Relaxed crystal structures

ScMn6AlGe5 (P-6m2), relaxed in r2SCAN:
{"group": "P-6m2", "cell": {"a": 5.112, "c": 8.213}, "sites": [["Sc", "1a", 0, 0, 0], ["Mn", "6n", 0.5004, 0.4996, 0.2467], ["Al", "1d", "1/3", "2/3", 0.5], ["Ge", "1c", "1/3", "2/3", 0], ["Ge", "1e", "2/3", "1/3", 0], ["Ge", "1f", "2/3", "1/3", 0.5], ["Ge", "2g", 0, 0, 0.3373]]}

LuMn6GaGe5 (P-6m2), relaxed in r2SCAN:
{"group": "P-6m2", "cell": {"a": 5.16, "c": 8.189}, "sites": [["Lu", "1a", 0, 0, 0], ["Mn", "6n", 0.5005, 0.4995, 0.2481], ["Ga", "1d", "1/3", "2/3", 0.5], ["Ge", "1c", "1/3", "2/3", 0], ["Ge", "1e", "2/3", "1/3", 0], ["Ge", "1f", "2/3", "1/3", 0.5], ["Ge", "2g", 0, 0, 0.3421]]}

LuMn6GaSi5 (P4mm), relaxed in r2SCAN:
{"group": "P4mm", "cell": {"a": 3.789, "c": 12.258}, "sites": [["Lu", "1b", 0.5, 0.5, 0], ["Si", "1a", 0, 0, 0.0943], ["Si", "1a", 0, 0, 0.905], ["Mn", "2c", 0.5, 0, 0.2185], ["Mn", "2c", 0.5, 0, 0.4901], ["Mn", "2c", 0.5, 0, 0.7819], ["Si", "1a", 0, 0, 0.3539], ["Si", "1b", 0.5, 0.5, 0.3491], ["Ga", "1a", 0, 0, 0.6379], ["Si", "1b", 0.5, 0.5, 0.6436]]}

LuMn6GaSn5 (P-6m2), relaxed in r2SCAN:
{"group": "P-6m2", "cell": {"a": 5.597, "c": 8.965}, "sites": [["Lu", "1a", 0, 0, 0], ["Mn", "6n", 0.4974, 0.5026, 0.252], ["Ga", "1d", "1/3", "2/3", 0.5], ["Sn", "1c", "1/3", "2/3", 0], ["Sn", "1e", "2/3", "1/3", 0], ["Sn", "1f", "2/3", "1/3", 0.5], ["Sn", "2g", 0, 0, 0.3387]]}

LaMn6GaGe5 (Cm), relaxed in r2SCAN:
{"group": "Cm", "cell": {"a": 9.14, "b": 5.427, "c": 9.065, "beta": 107.44}, "sites": [["La", "2a", 0, 0, 0], ["Mn", "2a", 0.3837, 0, 0.6126], ["Mn", "2a", 0.6093, 0, 0.3801], ["Mn", "4b", 0.1386, 0.2479, 0.6361], ["Mn", "4b", 0.3513, 0.2503, 0.3502], ["Ga", "2a", 0.8831, 0, 0.6086], ["Ge", "2a", 0.1085, 0, 0.3894], ["Ge", "2a", 0.298, 0, 0.8522], ["Ge", "2a", 0.3868, 0, 0.1356], ["Ge", "2a", 0.6089, 0, 0.8493], ["Ge", "2a", 0.691, 0, 0.1337]]}

YMn6GaGe5 (P-6m2), relaxed in r2SCAN:
{"group": "P-6m2", "cell": {"a": 5.284, "c": 8.233}, "sites": [["Y", "1a", 0, 0, 0], ["Mn", "6n", 0.5006, 0.4994, 0.2502], ["Ga", "1d", "1/3", "2/3", 0.5], ["Ge", "1c", "1/3", "2/3", 0], ["Ge", "1e", "2/3", "1/3", 0], ["Ge", "1f", "2/3", "1/3", 0.5], ["Ge", "2g", 0, 0, 0.3475]]}

ScMn6GaGe5 (P-6m2), relaxed in r2SCAN:
{"group": "P-6m2", "cell": {"a": 5.128, "c": 8.17}, "sites": [["Sc", "1a", 0, 0, 0], ["Mn", "6n", 0.5004, 0.4996, 0.2476], ["Ga", "1d", "1/3", "2/3", 0.5], ["Ge", "1c", "1/3", "2/3", 0], ["Ge", "1e", "2/3", "1/3", 0], ["Ge", "1f", "2/3", "1/3", 0.5], ["Ge", "2g", 0, 0, 0.3377]]}
